Relaxed structures from a DFT study of the reaction O-H* + Hf(NEtMe)4 → O-Hf(NEtMe)3* + HNEtMe (first ligand exchange) on hydroxylated α-Al2O3(0001), with 5.1 terminal OH and 5.1 bridging OH per nm²

They can include metastable forms and reference structures, such as a clean host or a free molecule. Learned potentials proposed many of the starting structures, and made any amorphous part.

A slab (Al56C12H60HfN4O98), relaxed in r2SCAN+rVV10 with the first 56 atoms held:
231
Lattice="12.5758 0 0 -6.2879 10.891 0 0 0 32.5" pbc="T T F"
H 12.078 0.426 6.001
H 7.579 1.984 6.002
H 3.086 3.545 6.004
H -1.402 5.098 6.001
H 6.686 6.653 6.001
H 2.189 8.203 6
H -2.3 9.76 6
O 7.993 1.37 6.608
O 3.509 2.935 6.608
O -0.982 4.489 6.608
O 7.103 6.042 6.608
O 2.608 7.594 6.608
O -1.886 9.149 6.608
O 6.199 10.703 6.608
H 1.772 1.181 8.071
H 9.855 2.739 8.071
H 5.36 4.297 8.069
H 0.868 5.855 8.068
H -3.622 7.409 8.068
H 4.464 8.963 8.068
H -0.028 10.52 8.068
Al 7.934 1.521 8.303
Al 3.443 3.078 8.302
Al -1.048 4.634 8.303
Al 7.036 6.189 8.303
Al 2.545 7.744 8.302
Al -1.947 9.3 8.302
Al 6.138 10.856 8.303
O 1.209 1.086 8.858
O 9.294 2.642 8.858
O 4.803 4.198 8.859
O 0.311 5.755 8.858
O -4.18 7.31 8.858
O 3.904 8.866 8.857
O -0.588 10.422 8.856
O 10.981 0.625 9.012
O 3.784 1.529 9.038
O 6.489 2.181 9.012
O -0.707 3.085 9.038
O 1.997 3.737 9.012
O 7.378 4.64 9.038
O -2.493 5.293 9.012
O 2.887 6.196 9.038
O 5.591 6.848 9.012
O -1.605 7.752 9.038
O 1.1 8.405 9.012
O 6.479 9.307 9.038
O -3.392 9.96 9.012
O 1.988 10.864 9.038
Al 5.336 1.127 9.858
Al 0.844 2.683 9.858
Al 8.929 4.239 9.858
Al 4.438 5.794 9.858
Al -0.054 7.351 9.858
Al -4.545 8.906 9.858
Al 3.54 10.462 9.858
Al 2.733 0.52 10.203
Al 10.816 2.076 10.204
Al 6.325 3.632 10.202
Al 1.833 5.189 10.203
Al -2.657 6.744 10.202
Al 5.427 8.299 10.202
Al 0.936 9.856 10.203
O 4.306 0.079 11.098
O 6.746 0.548 11.13
O 9.606 0.963 11.143
O -0.187 1.635 11.098
O 2.254 2.104 11.127
O 5.116 2.52 11.14
O 7.898 3.19 11.098
O 10.339 3.659 11.129
O 0.623 4.076 11.14
O 3.405 4.747 11.097
O 5.847 5.215 11.126
O 8.709 5.631 11.139
O -1.085 6.304 11.098
O 1.356 6.774 11.131
O 4.217 7.188 11.14
O 7.001 7.857 11.094
O -3.133 8.327 11.128
O -0.273 8.744 11.143
O 2.507 9.416 11.1
O 4.948 9.883 11.127
O -4.764 10.3 11.137
Al 12.562 0.002 11.95
Al 8.069 1.561 11.958
Al 3.577 3.116 11.953
Al -0.914 4.673 11.954
Al 7.171 6.227 11.95
Al 2.68 7.786 11.957
Al -1.812 9.339 11.957
Al 5.405 1.03 12.463
Al 0.914 2.586 12.463
Al 8.999 4.141 12.462
Al 4.504 5.699 12.458
Al 0.017 7.256 12.464
Al -4.472 8.809 12.458
Al 3.607 10.369 12.463
O 8.356 0.07 13.286
O 11.22 0.49 13.288
O 1.09 0.955 13.318
O 3.866 1.627 13.273
O 6.73 2.043 13.288
O 9.17 2.512 13.325
O -0.625 3.179 13.279
O 2.237 3.601 13.287
O 4.677 4.07 13.314
O 7.458 4.737 13.273
O -2.254 5.154 13.286
O 0.189 5.624 13.319
O 2.967 6.296 13.277
O 5.831 6.709 13.281
O 8.274 7.179 13.316
O -1.52 7.851 13.282
O 1.339 8.272 13.299
O 3.779 8.735 13.317
O 6.566 9.406 13.262
O -3.15 9.82 13.286
O -0.708 10.291 13.325
Al 2.664 0.512 14.223
Al 10.741 2.068 14.229
Al 6.247 3.629 14.211
Al 1.759 5.183 14.22
Al -2.732 6.737 14.221
Al 5.357 8.29 14.205
Al 0.859 9.856 14.231
Al 7.238 6.131 14.548
Al -6.226 10.799 14.542
Al 8.133 1.468 14.561
Al 3.645 3.021 14.55
Al -0.847 4.575 14.551
Al 2.75 7.693 14.558
Al -1.741 9.244 14.558
O 6.98 0.422 15.425
O 9.681 1.058 15.387
O 2.492 1.971 15.404
O 5.2 2.619 15.365
O -1.999 3.525 15.41
O 0.703 4.172 15.378
O 6.084 5.081 15.406
O 8.786 5.728 15.375
O 1.597 6.639 15.411
O 4.301 7.282 15.374
O -2.895 8.194 15.413
O -0.189 8.839 15.397
O 5.199 9.735 15.375
O -4.685 10.391 15.38
O -1.219 6.17 15.55
O 6.871 7.724 15.544
O -2.118 10.841 15.541
O -0.313 1.493 15.57
O 7.775 3.066 15.569
O 3.279 4.614 15.561
O 2.399 9.291 15.594
Al 5.519 1.075 16.127
Al 1.044 2.624 16.113
Al 9.133 4.189 16.12
Al 4.637 5.736 16.116
Al 0.144 7.28 16.12
Al -4.35 8.842 16.111
Al 3.779 10.406 16.107
H 7.197 2.98 16.345
H 6.319 7.625 16.337
H 11.736 1.357 16.377
H 2.726 4.508 16.353
H -1.754 6.062 16.354
H 1.824 9.192 16.372
H -2.641 10.74 16.354
O 5.277 1.155 17.795
O 0.983 2.78 17.808
O 9.081 4.374 17.813
O 4.545 5.896 17.809
O 0.034 7.324 17.821
O -4.479 8.938 17.809
O 3.97 10.584 17.794
H 8.351 1.234 18.298
H 1.041 9.967 18.308
H 4.535 9.978 18.276
H 1.42 2.179 18.411
H 9.504 3.771 18.424
H 4.903 5.27 18.439
H 0.484 6.691 18.38
H -4.05 8.319 18.398
H 5.885 0.911 18.529
C 8.064 1.504 19.325
H 7.59 2.489 19.267
C 1.12 10.065 19.404
H -2.123 10.478 19.394
H 3.432 3.394 19.483
H 10.081 2.242 19.73
H 2.135 9.757 19.681
N 7.091 0.532 19.824
H 5.868 4.008 19.767
H -1.989 8.78 19.824
H 0.416 9.35 19.833
H 2.529 1.155 20.033
C 9.323 1.595 20.182
H -3.456 9.702 20.247
C -2.36 9.751 20.181
H 9.785 0.613 20.291
H 1.371 2.402 20.54
C 3.423 3.062 20.536
C 2.366 1.99 20.718
C 5.717 3.682 20.811
N 4.742 2.616 20.925
H 3.15 3.951 21.129
H 9.084 1.982 21.177
H 6.703 3.364 21.183
Hf 5.714 0.884 21.347
H 5.431 4.563 21.404
N -1.768 10.148 21.45
H -2.302 7.36 21.596
H 2.389 1.588 21.734
H 2.106 10.34 21.991
H -0.703 7.741 22.238
C -1.775 7.841 22.422
C -2.167 9.31 22.566
H -3.259 9.371 22.705
H 0.793 9.429 22.751
C 1.676 10.044 22.949
N 6.582 1.192 23.174
H -2.019 7.292 23.333
H 2.405 9.418 23.467
H -1.713 9.72 23.473
H 5.494 2.949 23.57
C 7.608 0.367 23.787
H 8.517 0.966 23.966
C 6.275 2.333 24.018
H 7.16 2.967 24.183
H 7.266 0.038 24.782
H 5.92 2.013 25.009

A slab (Al56C9H51HfN3O98), relaxed in r2SCAN+rVV10 with the first 56 atoms held:
218
Lattice="12.5758 0 0 -6.2879 10.891 0 0 0 32.5" pbc="T T F"
H 12.078 0.426 6.001
H 7.579 1.984 6.002
H 3.086 3.545 6.004
H -1.402 5.098 6.001
H 6.686 6.653 6.001
H 2.189 8.203 6
H -2.3 9.76 6
O 7.993 1.371 6.608
O 3.509 2.935 6.607
O -0.982 4.489 6.608
O 7.103 6.043 6.608
O 2.608 7.594 6.608
O -1.886 9.149 6.608
O 6.199 10.703 6.608
H 1.772 1.181 8.071
H 9.855 2.739 8.071
H 5.36 4.297 8.069
H 0.868 5.855 8.068
H -3.622 7.409 8.069
H 4.464 8.963 8.069
H -0.028 10.52 8.068
Al 7.934 1.521 8.303
Al 3.443 3.078 8.303
Al -1.048 4.633 8.303
Al 7.036 6.189 8.303
Al 2.545 7.744 8.303
Al -1.947 9.3 8.302
Al 6.138 10.855 8.303
O 1.209 1.086 8.858
O 9.293 2.642 8.858
O 4.803 4.198 8.859
O 0.311 5.755 8.858
O -4.18 7.31 8.858
O 3.904 8.866 8.857
O -0.588 10.422 8.857
O 10.981 0.625 9.012
O 3.784 1.529 9.037
O 6.489 2.181 9.012
O -0.707 3.085 9.038
O 1.997 3.737 9.011
O 7.378 4.64 9.038
O -2.493 5.293 9.012
O 2.887 6.196 9.038
O 5.591 6.848 9.012
O -1.605 7.752 9.038
O 1.1 8.405 9.012
O 6.479 9.307 9.038
O -3.392 9.96 9.012
O 1.988 10.864 9.038
Al 5.336 1.127 9.858
Al 0.844 2.683 9.858
Al 8.929 4.239 9.858
Al 4.438 5.794 9.858
Al -0.054 7.351 9.858
Al -4.545 8.906 9.858
Al 3.539 10.462 9.858
Al 2.732 0.521 10.202
Al 10.816 2.077 10.203
Al 6.325 3.632 10.203
Al 1.834 5.188 10.204
Al -2.657 6.744 10.203
Al 5.428 8.299 10.203
Al 0.936 9.855 10.202
O 4.304 0.08 11.095
O 6.745 0.547 11.124
O 9.606 0.963 11.139
O -0.189 1.637 11.097
O 2.253 2.105 11.127
O 5.115 2.521 11.138
O 7.898 3.192 11.097
O 10.34 3.661 11.13
O 0.624 4.076 11.143
O 3.407 4.747 11.099
O 5.849 5.217 11.132
O 8.711 5.632 11.142
O -1.084 6.302 11.099
O 1.357 6.77 11.13
O 4.22 7.187 11.143
O 6.999 7.857 11.099
O -3.136 8.327 11.126
O -0.272 8.743 11.138
O 2.509 9.413 11.098
O 4.948 9.884 11.127
O -4.767 10.299 11.138
Al -1.812 9.339 11.948
Al 12.559 0.007 11.95
Al 8.067 1.561 11.95
Al 3.577 3.116 11.954
Al -0.913 4.672 11.961
Al 7.174 6.227 11.959
Al 2.68 7.782 11.957
Al 5.404 1.031 12.458
Al 0.912 2.59 12.462
Al 9 4.142 12.463
Al 4.511 5.697 12.465
Al 0.018 7.253 12.463
Al -4.478 8.812 12.459
Al 3.608 10.365 12.461
O 8.357 0.065 13.275
O 11.217 0.488 13.288
O 1.082 0.959 13.311
O 3.866 1.626 13.273
O 6.727 2.039 13.278
O 9.173 2.509 13.316
O -0.625 3.186 13.285
O 2.237 3.6 13.288
O 4.684 4.067 13.322
O 7.465 4.743 13.279
O -2.251 5.158 13.293
O 0.189 5.624 13.328
O 2.975 6.293 13.281
O 5.835 6.714 13.299
O 8.271 7.183 13.322
O -1.524 7.849 13.268
O 1.342 8.264 13.288
O 3.782 8.734 13.323
O 6.557 9.404 13.271
O -3.153 9.823 13.282
O -0.711 10.291 13.311
Al 2.654 0.516 14.216
Al 10.739 2.074 14.227
Al 6.258 3.621 14.225
Al 1.762 5.179 14.225
Al -2.731 6.742 14.206
Al 5.352 8.296 14.216
Al 0.859 9.848 14.218
Al 8.135 1.457 14.545
Al -1.745 9.247 14.542
Al 6.332 10.803 14.543
Al 3.648 3.019 14.551
Al -0.844 4.581 14.568
Al 7.25 6.137 14.565
Al 2.756 7.685 14.558
O 6.98 0.411 15.403
O 9.682 1.055 15.381
O 2.491 1.97 15.4
O 5.192 2.611 15.383
O -2.003 3.534 15.42
O 0.706 4.167 15.392
O 6.099 5.082 15.41
O 8.81 5.729 15.382
O 1.602 6.632 15.406
O 4.31 7.278 15.393
O -2.892 8.187 15.397
O -0.199 8.84 15.36
O 5.189 9.745 15.405
O -4.696 10.4 15.355
O 7.753 3.051 15.51
O -0.324 1.505 15.556
O 3.28 4.614 15.555
O -1.187 6.181 15.592
O 6.903 7.733 15.607
O 2.381 9.274 15.573
O -2.12 10.831 15.558
Al 5.529 1.061 16.113
Al 1.045 2.613 16.117
Al 9.102 4.162 16.113
Al 4.647 5.721 16.119
Al 0.171 7.315 16.117
Al -4.316 8.88 16.116
Al 3.741 10.4 16.117
H 7.255 2.948 16.34
H -1.797 6.099 16.341
H 11.704 1.405 16.354
H 2.745 4.499 16.357
H 6.304 7.638 16.365
H 1.845 9.151 16.377
H -2.65 10.709 16.367
O 5.436 1.159 17.813
O 0.976 2.691 17.82
O 8.837 4.109 17.776
O 4.567 5.77 17.821
O 0.248 7.61 17.797
O -4.204 9.216 17.784
O 3.696 10.51 17.816
H 5.836 0.508 18.389
H 1.424 2.051 18.373
H 5.134 5.229 18.376
H 0.702 7.035 18.413
H -3.723 8.696 18.425
H 4.178 9.924 18.398
H -0.639 5.34 18.732
H 8.074 6.76 18.832
H 6.339 7.056 18.958
H -1.293 3.798 19.239
H 7.21 2.084 19.429
H 8.423 0.81 19.534
C 7.229 6.769 19.538
C -1 4.79 19.62
Hf 8.755 4.373 19.707
H -1.484 7.423 19.874
C 7.924 1.6 20.109
H 0.964 4.054 20.098
H 11.356 1.527 20.197
N -2.175 5.447 20.183
N 7.084 5.466 20.165
H 7.422 7.574 20.264
H 10.315 0.173 20.641
N 8.851 2.584 20.645
C 0.158 4.599 20.592
H 5.058 5.818 20.578
H 5.409 3.356 20.718
C -1.941 6.793 20.654
H 7.327 1.136 20.909
H 0.555 5.557 20.934
C 10.807 1.069 21.024
H -2.885 7.251 20.957
C 5.955 5.415 21.075
H -0.164 4.036 21.47
H -1.278 6.824 21.528
C 9.795 2.052 21.609
C 5.675 4.005 21.557
H 11.523 0.759 21.788
H 6.137 6.076 21.939
H 6.554 3.578 22.045
H 10.33 2.895 22.057
H 4.847 3.998 22.267
H 9.247 1.559 22.428

A slab (Al56C9H51HfN3O98), relaxed in r2SCAN+rVV10 with the first 56 atoms held:
218
Lattice="12.5758 0 0 -6.2879 10.891 0 0 0 32.5" pbc="T T F"
H 12.078 0.426 6.001
H 7.579 1.984 6.002
H 3.086 3.545 6.004
H -1.402 5.098 6.001
H 6.686 6.653 6.001
H 2.189 8.203 6
H -2.3 9.76 6
O 7.993 1.371 6.608
O 3.509 2.935 6.607
O -0.982 4.489 6.608
O 7.103 6.043 6.608
O 2.608 7.594 6.608
O -1.886 9.149 6.608
O 6.199 10.703 6.608
H 1.772 1.181 8.071
H 9.855 2.739 8.071
H 5.36 4.297 8.069
H 0.868 5.855 8.068
H -3.622 7.409 8.069
H 4.464 8.963 8.069
H -0.028 10.52 8.068
Al 7.934 1.521 8.303
Al 3.443 3.078 8.303
Al -1.048 4.633 8.303
Al 7.036 6.189 8.303
Al 2.545 7.744 8.303
Al -1.947 9.3 8.302
Al 6.138 10.855 8.303
O 1.209 1.086 8.858
O 9.293 2.642 8.858
O 4.803 4.198 8.859
O 0.311 5.755 8.858
O -4.18 7.31 8.858
O 3.904 8.866 8.857
O -0.588 10.422 8.857
O 10.981 0.625 9.012
O 3.784 1.529 9.037
O 6.489 2.181 9.012
O -0.707 3.085 9.038
O 1.997 3.737 9.011
O 7.378 4.64 9.038
O -2.493 5.293 9.012
O 2.887 6.196 9.038
O 5.591 6.848 9.012
O -1.605 7.752 9.038
O 1.1 8.405 9.012
O 6.479 9.307 9.038
O -3.392 9.96 9.012
O 1.988 10.864 9.038
Al 5.336 1.127 9.858
Al 0.844 2.683 9.858
Al 8.929 4.239 9.858
Al 4.438 5.794 9.858
Al -0.054 7.351 9.858
Al -4.545 8.906 9.858
Al 3.539 10.462 9.858
Al 2.732 0.521 10.201
Al 10.816 2.077 10.204
Al 6.325 3.632 10.202
Al 1.834 5.189 10.204
Al -2.656 6.743 10.203
Al 5.427 8.3 10.203
Al 0.937 9.855 10.203
O 4.305 0.078 11.094
O 6.747 0.548 11.125
O 9.606 0.963 11.14
O -0.188 1.636 11.098
O 2.253 2.104 11.125
O 5.115 2.52 11.137
O 7.898 3.192 11.096
O 10.34 3.662 11.13
O 0.623 4.076 11.142
O 3.407 4.747 11.097
O 5.848 5.216 11.128
O 8.71 5.632 11.141
O -1.083 6.302 11.099
O 1.357 6.772 11.132
O 4.219 7.187 11.141
O 7 7.858 11.097
O -3.136 8.327 11.126
O -0.272 8.743 11.14
O 2.509 9.413 11.1
O 4.949 9.884 11.129
O -4.766 10.299 11.138
Al 3.577 3.115 11.949
Al -1.812 9.339 11.949
Al 12.56 0.005 11.953
Al 8.069 1.562 11.951
Al -0.913 4.673 11.962
Al 7.171 6.227 11.955
Al 2.682 7.782 11.96
Al 5.406 1.029 12.457
Al 0.911 2.588 12.462
Al 9 4.144 12.462
Al 4.509 5.697 12.463
Al 0.02 7.254 12.465
Al -4.478 8.81 12.458
Al 3.609 10.366 12.465
O 8.356 0.066 13.279
O 11.219 0.491 13.29
O 1.085 0.956 13.314
O 3.868 1.625 13.268
O 6.727 2.04 13.282
O 9.171 2.512 13.315
O -0.626 3.184 13.286
O 2.237 3.598 13.283
O 4.684 4.065 13.317
O 7.462 4.74 13.276
O -2.251 5.159 13.293
O 0.189 5.624 13.328
O 2.973 6.295 13.278
O 5.832 6.711 13.29
O 8.272 7.181 13.318
O -1.524 7.849 13.272
O 1.344 8.269 13.296
O 3.783 8.735 13.326
O 6.561 9.405 13.272
O -3.153 9.821 13.28
O -0.71 10.291 13.315
Al 2.658 0.511 14.21
Al 10.738 2.077 14.229
Al 6.256 3.624 14.222
Al 1.763 5.179 14.224
Al -2.734 6.742 14.212
Al 5.356 8.292 14.221
Al 0.858 9.851 14.223
Al 8.133 1.463 14.545
Al 3.649 3.017 14.542
Al -1.744 9.242 14.544
Al 6.338 10.801 14.547
Al -0.846 4.582 14.569
Al 7.245 6.132 14.556
Al 2.758 7.688 14.563
O 6.984 0.415 15.413
O 9.678 1.062 15.372
O 2.499 1.962 15.391
O 5.193 2.614 15.383
O -2.005 3.535 15.419
O 0.703 4.164 15.39
O 6.092 5.081 15.41
O 8.802 5.731 15.378
O 1.6 6.633 15.403
O 4.309 7.273 15.39
O -2.896 8.193 15.403
O -0.196 8.842 15.368
O 5.19 9.745 15.401
O -4.688 10.395 15.37
O 7.757 3.06 15.523
O 3.271 4.608 15.536
O -2.115 10.833 15.542
O -0.314 1.499 15.572
O -1.192 6.183 15.597
O 6.88 7.728 15.566
O 2.401 9.276 15.609
Al 5.525 1.062 16.108
Al 1.058 2.612 16.111
Al 9.109 4.175 16.123
Al 4.633 5.715 16.113
Al 0.171 7.312 16.124
Al -4.338 8.853 16.114
Al 3.759 10.419 16.126
H 7.235 2.965 16.337
H 2.745 4.501 16.347
H 6.312 7.622 16.346
H -2.651 10.721 16.345
H 11.736 1.358 16.379
H -1.796 6.11 16.353
H 1.854 9.13 16.4
O 5.382 1.145 17.807
O 1.065 2.682 17.814
O 8.908 4.144 17.795
O 4.472 5.734 17.807
O 0.26 7.585 17.804
O -4.259 8.903 17.815
O 3.959 10.552 17.814
H 1.658 2.154 18.348
H 9.784 0.3 18.356
H 5.724 0.461 18.384
H 4.911 5.113 18.389
H 0.731 7.011 18.407
H -4.865 9.398 18.365
H -0.225 4.929 18.848
H -1.171 3.464 19.074
H 7.88 6.803 19.114
H 8.085 0.774 19.374
H 7.167 2.269 19.415
H 6.155 6.655 19.433
C -0.768 4.34 19.604
Hf 9.001 4.245 19.747
C 7.146 6.573 19.895
C 7.788 1.609 20.04
H -0.024 3.949 20.313
N -1.815 5.103 20.261
H -0.617 6.814 20.33
H 5.131 3.704 20.356
N 8.953 2.351 20.491
N 7.405 5.266 20.479
H 4.593 5.384 20.567
H 7.23 7.37 20.649
H 6.02 0.565 20.741
H 10.227 0.665 20.663
H -2.913 7.613 20.687
C -1.284 6.234 20.989
C 5.083 4.542 21.059
C 6.914 1.039 21.154
C 9.918 1.562 21.225
H 10.811 2.158 21.421
C 6.485 4.909 21.543
C -2.37 7.153 21.514
H 7.449 0.285 21.732
H 6.594 1.83 21.834
H -0.656 5.877 21.822
H 4.449 4.24 21.896
H 6.908 4.062 22.092
H -3.086 6.602 22.128
H -1.935 7.949 22.12
H 9.535 1.219 22.194
H 6.411 5.74 22.262

A slab (Al56C9H51HfN3O98), relaxed in r2SCAN+rVV10 with the first 56 atoms held:
218
Lattice="12.5758 0 0 -6.2879 10.891 0 0 0 32.5" pbc="T T F"
H 12.078 0.426 6.001
H 7.579 1.984 6.002
H 3.086 3.545 6.004
H -1.402 5.098 6.001
H 6.686 6.653 6.001
H 2.189 8.203 6
H -2.3 9.76 6
O 7.993 1.371 6.608
O 3.509 2.935 6.607
O -0.982 4.489 6.608
O 7.103 6.043 6.608
O 2.608 7.594 6.608
O -1.886 9.149 6.608
O 6.199 10.703 6.608
H 1.772 1.181 8.071
H 9.855 2.739 8.071
H 5.36 4.297 8.069
H 0.868 5.855 8.068
H -3.622 7.409 8.069
H 4.464 8.963 8.069
H -0.028 10.52 8.068
Al 7.934 1.521 8.303
Al 3.443 3.078 8.303
Al -1.048 4.633 8.303
Al 7.036 6.189 8.303
Al 2.545 7.744 8.303
Al -1.947 9.3 8.302
Al 6.138 10.855 8.303
O 1.209 1.086 8.858
O 9.293 2.642 8.858
O 4.803 4.198 8.859
O 0.311 5.755 8.858
O -4.18 7.31 8.858
O 3.904 8.866 8.857
O -0.588 10.422 8.857
O 10.981 0.625 9.012
O 3.784 1.529 9.037
O 6.489 2.181 9.012
O -0.707 3.085 9.038
O 1.997 3.737 9.011
O 7.378 4.64 9.038
O -2.493 5.293 9.012
O 2.887 6.196 9.038
O 5.591 6.848 9.012
O -1.605 7.752 9.038
O 1.1 8.405 9.012
O 6.479 9.307 9.038
O -3.392 9.96 9.012
O 1.988 10.864 9.038
Al 5.336 1.127 9.858
Al 0.844 2.683 9.858
Al 8.929 4.239 9.858
Al 4.438 5.794 9.858
Al -0.054 7.351 9.858
Al -4.545 8.906 9.858
Al 3.539 10.462 9.858
Al 2.731 0.521 10.201
Al 10.816 2.077 10.203
Al 6.326 3.632 10.203
Al 1.834 5.188 10.203
Al -2.657 6.743 10.203
Al 5.427 8.299 10.203
Al 0.937 9.856 10.202
O 4.303 0.08 11.093
O 6.746 0.548 11.125
O 9.606 0.964 11.14
O -0.189 1.637 11.098
O 2.253 2.104 11.126
O 5.115 2.52 11.138
O 7.898 3.193 11.098
O 10.34 3.662 11.132
O 0.624 4.076 11.142
O 3.407 4.747 11.097
O 5.849 5.216 11.131
O 8.711 5.632 11.143
O -1.084 6.302 11.099
O 1.357 6.77 11.13
O 4.22 7.187 11.142
O 6.999 7.857 11.1
O -3.137 8.327 11.126
O -0.273 8.743 11.138
O 2.509 9.413 11.098
O 4.949 9.883 11.128
O -4.767 10.299 11.139
Al -1.812 9.34 11.947
Al 12.559 0.006 11.952
Al 8.068 1.561 11.952
Al 3.577 3.115 11.951
Al -0.912 4.673 11.962
Al 7.172 6.227 11.959
Al 2.681 7.782 11.956
Al 5.406 1.031 12.457
Al 0.911 2.588 12.461
Al 9.001 4.143 12.465
Al 4.511 5.696 12.464
Al 0.018 7.254 12.463
Al -4.479 8.811 12.459
Al 3.608 10.365 12.462
O 8.357 0.066 13.277
O 11.218 0.488 13.288
O 1.083 0.957 13.314
O 3.866 1.626 13.27
O 6.728 2.041 13.281
O 9.174 2.51 13.318
O -0.624 3.186 13.284
O 2.237 3.599 13.284
O 4.685 4.066 13.321
O 7.464 4.742 13.282
O -2.25 5.16 13.297
O 0.189 5.624 13.327
O 2.975 6.294 13.277
O 5.833 6.711 13.297
O 8.27 7.182 13.323
O -1.527 7.848 13.268
O 1.343 8.266 13.288
O 3.783 8.734 13.323
O 6.558 9.404 13.274
O -3.155 9.822 13.282
O -0.712 10.293 13.309
Al 2.654 0.514 14.213
Al 10.741 2.075 14.227
Al 6.257 3.621 14.227
Al 1.764 5.178 14.22
Al -2.733 6.744 14.209
Al 5.353 8.295 14.218
Al 0.858 9.85 14.22
Al 8.137 1.46 14.548
Al 3.648 3.016 14.546
Al -1.749 9.248 14.539
Al 6.333 10.801 14.547
Al -0.841 4.583 14.571
Al 7.248 6.134 14.565
Al 2.755 7.687 14.557
O 6.981 0.414 15.405
O 9.683 1.056 15.38
O 2.494 1.966 15.396
O 5.191 2.613 15.383
O -1.999 3.534 15.416
O 0.709 4.164 15.392
O 6.094 5.082 15.417
O 8.808 5.73 15.386
O 1.601 6.628 15.397
O 4.308 7.279 15.393
O -2.893 8.19 15.402
O -0.204 8.843 15.351
O 5.186 9.745 15.406
O -4.693 10.397 15.365
O 7.758 3.055 15.523
O 3.275 4.611 15.542
O -2.119 10.836 15.549
O -0.323 1.503 15.558
O -1.175 6.185 15.611
O 6.891 7.731 15.588
O 2.38 9.269 15.582
Al 5.53 1.062 16.111
Al 1.048 2.609 16.113
Al 9.113 4.165 16.121
Al 4.634 5.72 16.113
Al 0.184 7.33 16.118
Al -4.328 8.867 16.118
Al 3.737 10.401 16.121
H 7.251 2.948 16.345
H 2.732 4.509 16.341
H 11.706 1.4 16.355
H -1.794 6.099 16.353
H 6.304 7.64 16.355
H 1.853 9.127 16.392
H -2.657 10.728 16.353
O 5.418 1.159 17.81
O 0.995 2.672 17.816
O 8.915 4.12 17.793
O 4.497 5.771 17.814
O 0.366 7.722 17.771
O -4.311 9.115 17.803
O 3.702 10.538 17.819
H 5.838 0.526 18.392
H 1.452 2.03 18.36
H 4.923 5.126 18.38
H 0.804 7.148 18.401
H -3.848 8.578 18.445
H 4.132 9.923 18.411
H -0.672 5.501 18.457
H 8.002 6.619 18.923
H -0.943 3.884 19.074
H 8.106 0.851 19.349
H 6.276 6.704 19.264
C -0.789 4.924 19.394
H 7.198 2.367 19.455
H 1.329 4.573 19.57
Hf 8.997 4.218 19.74
C 7.259 6.547 19.73
H -1.589 7.444 19.808
C 7.838 1.676 20.026
N -1.963 5.382 20.125
C 0.521 4.996 20.17
N 7.363 5.246 20.372
H 0.78 6.027 20.424
H 7.443 7.388 20.412
N 9.022 2.352 20.537
C -1.869 6.741 20.611
H 10.073 0.552 20.662
H 7.21 1.277 20.837
H -0.794 2.334 20.772
H 5.309 5.058 20.778
H -2.83 7.054 21.025
H 0.448 4.437 21.105
C 9.878 1.449 21.272
C 6.282 4.947 21.289
H -1.125 6.854 21.409
H 6.365 3.896 21.581
C 11.196 2.089 21.66
H 9.356 1.094 22.176
H -1.544 3.012 22.222
H -0.789 1.411 22.278
H 6.131 6.87 22.298
C 6.275 5.816 22.543
H 7.221 5.716 23.079
H 5.465 5.52 23.212
